Relaxed structures: Pmc21 AlGaN2(100) [wurtzite (11-20)] on I41/amd TiO2(101)

2 cells of AlGaN2(100) on 3 of TiO2(101), with [01-1] along [1-3-1]; the film is strained by +4.5% and +0.7% in the plane and −1.4% along its normal. The learned potential PET-MAD placed the film on the substrate, for up to three pairs of terminations. DFT then relaxed up to 6 Å on each side of the interface, with the rest of the substrate held and the rest of the film rigid, and the same atoms of each slab alone.

The strained slab of Pmc21 AlGaN2(100) [wurtzite (11-20)] alone (24 Al, 24 Ga and 48 N atoms), relaxed in r2SCAN+rVV10:
96
Lattice="-5.678 -5.1208 0 5.678 -5.1208 0 0 0 30.24" pbc="T T F"
N 0.601 -7.892 6.648
N -1.131 -5.332 6.647
N 4.546 -5.332 6.647
N 0.601 -2.772 6.648
Al 0.472 -9.66 6.847
Al -1.003 -7.1 6.847
Al 0.472 -4.539 6.847
Al -1.003 -1.979 6.847
Ga 1.644 -7.207 8.103
Ga -2.175 -4.647 8.102
Ga 3.503 -4.647 8.102
Ga 1.644 -2.086 8.103
N -2.151 -7.792 8.152
N -4.058 -5.231 8.152
N 1.62 -5.232 8.152
N -2.151 -2.671 8.152
N 0.622 -7.845 9.71
Al -1.198 -7.199 9.732
N -1.153 -5.285 9.71
N 4.525 -5.285 9.71
Al -5.011 -4.638 9.732
Al 0.667 -4.638 9.732
N 0.622 -2.724 9.71
Al -1.198 -2.078 9.732
N -2.15 -7.783 11.263
Ga 1.628 -7.201 11.255
N -4.059 -5.225 11.263
N 1.619 -5.225 11.263
Ga -2.159 -4.638 11.254
Ga 3.519 -4.638 11.254
N -2.15 -2.662 11.263
Ga 1.628 -2.08 11.255
N 0.617 -7.853 12.806
Al -1.201 -7.195 12.807
N -1.146 -5.28 12.807
N 4.532 -5.28 12.807
Al -5.011 -4.64 12.807
Al 0.666 -4.64 12.807
N 0.617 -2.732 12.806
Al -1.201 -2.074 12.807
N -2.15 -7.776 14.356
Ga 1.625 -7.205 14.356
N -4.07 -5.229 14.356
N 1.608 -5.229 14.356
Ga -2.166 -4.638 14.356
Ga 3.512 -4.638 14.356
N -2.15 -2.655 14.356
Ga 1.624 -2.084 14.356
N 0.617 -7.853 15.905
Al -1.201 -7.195 15.906
N -1.146 -5.28 15.906
N 4.532 -5.28 15.906
Al -5.011 -4.64 15.906
Al 0.666 -4.64 15.906
N 0.617 -2.732 15.905
Al -1.201 -2.074 15.906
N -2.15 -7.776 17.455
Ga 1.625 -7.205 17.455
N -4.07 -5.229 17.455
N 1.608 -5.229 17.455
Ga -2.166 -4.638 17.455
Ga 3.512 -4.638 17.455
N -2.15 -2.655 17.455
Ga 1.624 -2.084 17.455
N 0.608 -7.849 19.001
Al -1.203 -7.195 19
N -1.151 -5.285 19.003
N 4.527 -5.285 19.003
Al -5.016 -4.638 19
Al 0.662 -4.638 19
N 0.608 -2.728 19.001
Al -1.203 -2.074 19
N -2.139 -7.779 20.55
Ga 1.628 -7.201 20.524
Ga -2.171 -4.64 20.525
Ga 3.506 -4.64 20.525
N -2.139 -2.659 20.55
Ga 1.628 -2.08 20.524
N -4.081 -5.219 20.55
N 1.597 -5.219 20.55
N 0.609 -7.856 22.12
Al -1.183 -7.203 22.141
N -1.153 -5.297 22.121
N 4.525 -5.297 22.121
Al -5.036 -4.643 22.141
Al 0.642 -4.643 22.141
N 0.609 -2.736 22.12
Al -1.183 -2.082 22.141
Ga 1.819 -7.09 23.408
Ga -2.362 -4.53 23.41
Ga 3.316 -4.53 23.41
Ga 1.819 -1.969 23.408
N -2.171 -7.835 23.586
N -4.051 -5.274 23.585
N 1.627 -5.274 23.585
N -2.171 -2.714 23.586

The interface (24 Al, 24 Ga, 48 N, 72 O and 36 Ti atoms), relaxed in r2SCAN+rVV10:
204
Lattice="-5.678 -5.1208 0 5.678 -5.1208 0 0 0 51.84" pbc="T T F"
O -0.004 -9.292 6.691
O -1.897 -4.171 6.691
O 1.888 -4.171 6.691
O -1.895 -7.179 7.324
O 1.89 -7.179 7.324
O -0.002 -2.058 7.324
Ti -0.004 -7.681 7.546
Ti -1.896 -2.56 7.546
Ti 1.889 -2.56 7.546
O -3.788 -5.726 8.095
O -0.003 -5.726 8.095
O 3.782 -5.726 8.095
Ti -1.901 -5.349 8.113
Ti 1.884 -5.349 8.113
Ti -0.009 -0.228 8.113
O -0.002 -8.616 9.055
O -1.895 -3.495 9.055
O 1.891 -3.495 9.055
O -1.894 -5.74 10.152
O 1.891 -5.74 10.152
O -0.001 -0.619 10.152
Ti 0.004 -9.104 10.949
Ti -1.888 -3.983 10.949
Ti 1.897 -3.983 10.949
O -3.785 -3.581 11.075
O 0 -3.581 11.075
O 3.785 -3.581 11.075
O 0 -7.223 11.631
O -1.893 -2.102 11.631
O 1.893 -2.102 11.631
Ti -1.893 -6.856 11.777
Ti 1.893 -6.856 11.777
Ti 0 -1.735 11.777
O 0 -10.133 12.51
O -1.893 -5.012 12.51
O 1.893 -5.012 12.51
O -1.893 -7.189 13.681
O 1.893 -7.189 13.681
O 0 -2.068 13.681
Ti -1.893 -5.345 14.415
Ti 1.893 -5.345 14.415
Ti 0 -0.224 14.415
O -3.785 -4.978 14.561
O 0 -4.978 14.561
O 3.785 -4.978 14.561
O 0 -8.622 15.148
O -1.893 -3.501 15.148
O 1.893 -3.501 15.148
Ti -1.893 -8.255 15.294
Ti 1.893 -8.255 15.294
Ti 0 -3.134 15.294
O -1.893 -6.411 16.027
O 1.893 -6.411 16.027
O 0 -1.291 16.027
O -3.785 -3.467 17.199
O 0 -3.467 17.199
O 3.785 -3.467 17.199
Ti -1.893 -6.744 17.932
Ti 1.893 -6.744 17.932
Ti 0 -1.623 17.932
O -3.785 -6.377 18.078
O 0 -6.377 18.078
O 3.785 -6.377 18.078
O 0 -10.021 18.665
O -1.893 -4.9 18.665
O 1.893 -4.9 18.665
Ti -3.785 -4.533 18.811
Ti 0 -4.533 18.811
Ti 3.785 -4.533 18.811
O -1.893 -7.81 19.545
O 1.893 -7.81 19.545
O 0 -2.69 19.545
O -3.785 -4.866 20.716
O 0 -4.866 20.716
O 3.785 -4.866 20.716
Ti -1.893 -8.143 21.449
Ti 1.893 -8.143 21.449
Ti 0 -3.022 21.449
O -0.002 -7.773 21.589
O -1.888 -2.668 21.612
O 1.892 -2.635 21.582
O 1.884 -6.299 22.128
O -1.879 -6.294 22.181
Ti 3.795 -5.899 22.232
O -0.002 -1.194 22.235
Ti -3.764 -5.953 22.371
Ti 0.014 -5.944 22.358
O 3.785 -4.079 23.042
O -3.864 -4.096 23.058
O 0.069 -4.111 23.064
O 3.608 -6.205 24.098
O -3.658 -6.281 24.271
O 0.01 -6.282 24.325
Ti -3.803 -4.401 24.935
Ti -0.001 -4.492 24.963
O -0.09 -8.868 25.061
Ti 3.82 -4.404 25.051
O -1.899 -4.138 25.074
O 1.973 -3.927 25.234
Ti -1.894 -2.115 25.52
O -0.06 -2.602 25.592
O 1.98 -7.724 25.785
Ti 1.666 -2.138 26.018
Ti 0.075 -7.27 26.169
O 4.05 -5.671 26.388
O -4.386 -5.403 26.395
O -1.846 -7.704 26.486
O 0.134 -5.397 26.637
N 0.961 -7.431 28.146
N 1.276 -2.311 28.062
Ga -4.39 -5.492 28.297
Ga 1.14 -5.472 28.277
Ga 3.078 -3.026 28.303
N -2.677 -4.76 28.414
N 2.85 -4.835 28.474
Ga -2.925 -2.968 28.462
Al 0.213 -2.908 29.608
N 0.103 -9.955 29.69
Al 0.129 -8.043 29.723
Al 3.967 -5.476 29.735
N -1.617 -2.242 29.68
N -1.621 -7.352 29.751
Al -1.67 -5.441 29.762
N 0.1 -4.79 29.752
N 1.156 -7.453 31.241
N 1.135 -2.326 31.218
Ga -4.515 -5.471 31.272
Ga 1.178 -5.454 31.268
N -2.62 -4.892 31.339
N 3.076 -4.894 31.343
Ga -2.611 -2.929 31.303
Ga 3.038 -2.926 31.288
N 0.162 -9.944 32.821
Al 0.216 -8.032 32.816
N -1.6 -7.39 32.822
Al -1.65 -5.483 32.84
Al 4.03 -5.477 32.842
N 0.163 -4.827 32.826
Al 0.219 -2.917 32.802
N -1.592 -2.266 32.823
N 1.162 -7.449 34.372
Ga -4.499 -5.473 34.372
Ga 1.179 -5.473 34.372
N -2.595 -4.902 34.372
N 3.083 -4.902 34.372
Ga -2.612 -2.919 34.372
Ga 3.066 -2.919 34.372
N 1.162 -2.328 34.372
N 0.171 -9.945 35.921
Al 0.221 -8.037 35.922
N -1.592 -7.397 35.922
Al -1.646 -5.483 35.921
Al 4.032 -5.483 35.921
N 0.171 -4.825 35.921
Al 0.221 -2.917 35.922
N -1.592 -2.276 35.922
N 1.162 -7.449 37.471
Ga -4.499 -5.473 37.471
Ga 1.179 -5.473 37.471
N -2.595 -4.902 37.471
N 3.083 -4.902 37.471
Ga -2.612 -2.919 37.471
Ga 3.066 -2.919 37.471
N 1.162 -2.328 37.471
N 0.171 -9.945 39.02
Al 0.221 -8.037 39.021
N -1.592 -7.397 39.021
Al -1.646 -5.483 39.02
Al 4.032 -5.483 39.02
N 0.171 -4.825 39.02
Al 0.221 -2.917 39.021
N -1.592 -2.276 39.021
N 1.17 -7.453 40.566
Ga -4.495 -5.475 40.568
Ga 1.183 -5.475 40.568
N -2.595 -4.895 40.565
N 3.083 -4.895 40.565
Ga -2.608 -2.917 40.567
Ga 3.07 -2.917 40.567
N 1.17 -2.332 40.566
N 0.177 -9.956 42.117
Al 0.219 -8.042 42.09
N -1.602 -7.396 42.117
Al -1.642 -5.482 42.09
Al 4.035 -5.482 42.09
N 0.177 -4.835 42.117
Al 0.219 -2.921 42.09
N -1.602 -2.275 42.117
N 1.173 -7.446 43.674
Ga -4.48 -5.471 43.724
Ga 1.198 -5.471 43.724
N -2.599 -4.885 43.672
N 3.079 -4.885 43.672
Ga -2.625 -2.911 43.721
Ga 3.053 -2.911 43.721
N 1.173 -2.325 43.674
Al 0.021 -8.139 44.968
Al -1.449 -5.578 44.967
Al 4.229 -5.578 44.967
Al 0.021 -3.018 44.968
N 0.152 -9.904 45.172
N -1.579 -7.344 45.172
N 0.152 -4.784 45.172
N -1.579 -2.223 45.172

The strained slab of Pmc21 AlGaN2(100) [wurtzite (11-20)] alone (24 Al, 24 Ga and 48 N atoms), relaxed in r2SCAN+rVV10:
96
Lattice="-5.678 -5.1208 0 5.678 -5.1208 0 0 0 30.24" pbc="T T F"
N 1.198 -7.396 6.654
N -2.618 -4.836 6.654
N 3.06 -4.836 6.654
N 1.198 -2.275 6.654
Ga -4.308 -5.578 6.818
Ga 1.37 -5.577 6.818
Ga -2.79 -3.017 6.818
Ga 2.888 -3.017 6.818
N 0.165 -9.931 8.121
Al 0.21 -8.026 8.094
N -1.585 -7.37 8.121
Al -1.63 -5.466 8.093
Al 4.048 -5.466 8.093
N 0.165 -4.81 8.121
Al 0.21 -2.905 8.094
N -1.585 -2.25 8.121
N 1.162 -7.452 9.694
Ga -4.488 -5.474 9.705
Ga 1.19 -5.474 9.705
N -2.581 -4.893 9.695
N 3.097 -4.893 9.695
Ga -2.609 -2.915 9.705
Ga 3.069 -2.915 9.705
N 1.162 -2.332 9.694
N 0.17 -9.943 11.238
Al 0.224 -8.033 11.235
N -1.589 -7.385 11.238
Al -1.643 -5.475 11.234
Al 4.035 -5.475 11.234
N 0.169 -4.822 11.238
Al 0.224 -2.912 11.235
N -1.589 -2.264 11.238
N 1.169 -7.444 12.785
Ga -4.492 -5.468 12.784
Ga 1.186 -5.468 12.784
N -2.589 -4.897 12.784
N 3.089 -4.897 12.784
Ga -2.605 -2.914 12.784
Ga 3.073 -2.914 12.784
N 1.169 -2.323 12.785
N 0.178 -9.941 14.334
Al 0.228 -8.033 14.334
N -1.585 -7.393 14.334
Al -1.639 -5.478 14.334
Al 4.039 -5.478 14.334
N 0.178 -4.82 14.334
Al 0.228 -2.912 14.334
N -1.585 -2.272 14.334
N 1.169 -7.444 15.884
Ga -4.492 -5.468 15.883
Ga 1.186 -5.468 15.883
N -2.589 -4.897 15.884
N 3.089 -4.897 15.884
Ga -2.605 -2.914 15.883
Ga 3.073 -2.914 15.883
N 1.169 -2.323 15.884
N 0.178 -9.941 17.433
Al 0.228 -8.033 17.433
N -1.585 -7.393 17.433
Al -1.639 -5.478 17.433
Al 4.039 -5.478 17.433
N 0.178 -4.82 17.433
Al 0.228 -2.912 17.433
N -1.585 -2.272 17.433
N 1.177 -7.448 18.978
Ga -4.489 -5.47 18.98
Ga 1.189 -5.47 18.98
N -2.588 -4.891 18.978
N 3.09 -4.891 18.978
Ga -2.601 -2.912 18.98
Ga 3.077 -2.912 18.98
N 1.177 -2.328 18.978
N 0.184 -9.951 20.53
Al 0.226 -8.037 20.503
N -1.596 -7.391 20.529
Al -1.636 -5.478 20.503
Al 4.042 -5.478 20.503
N 0.184 -4.83 20.53
Al 0.226 -2.916 20.503
N -1.596 -2.271 20.529
N 1.18 -7.441 22.087
Ga -4.473 -5.466 22.136
Ga 1.205 -5.467 22.136
N -2.593 -4.88 22.085
N 3.085 -4.88 22.085
Ga -2.619 -2.906 22.134
Ga 3.059 -2.906 22.134
N 1.18 -2.32 22.087
Al 0.028 -8.134 23.381
Al -1.442 -5.574 23.38
Al 4.236 -5.574 23.38
Al 0.028 -3.014 23.381
N 0.159 -9.9 23.585
N -1.573 -7.339 23.584
N 0.159 -4.779 23.585
N -1.573 -2.219 23.584
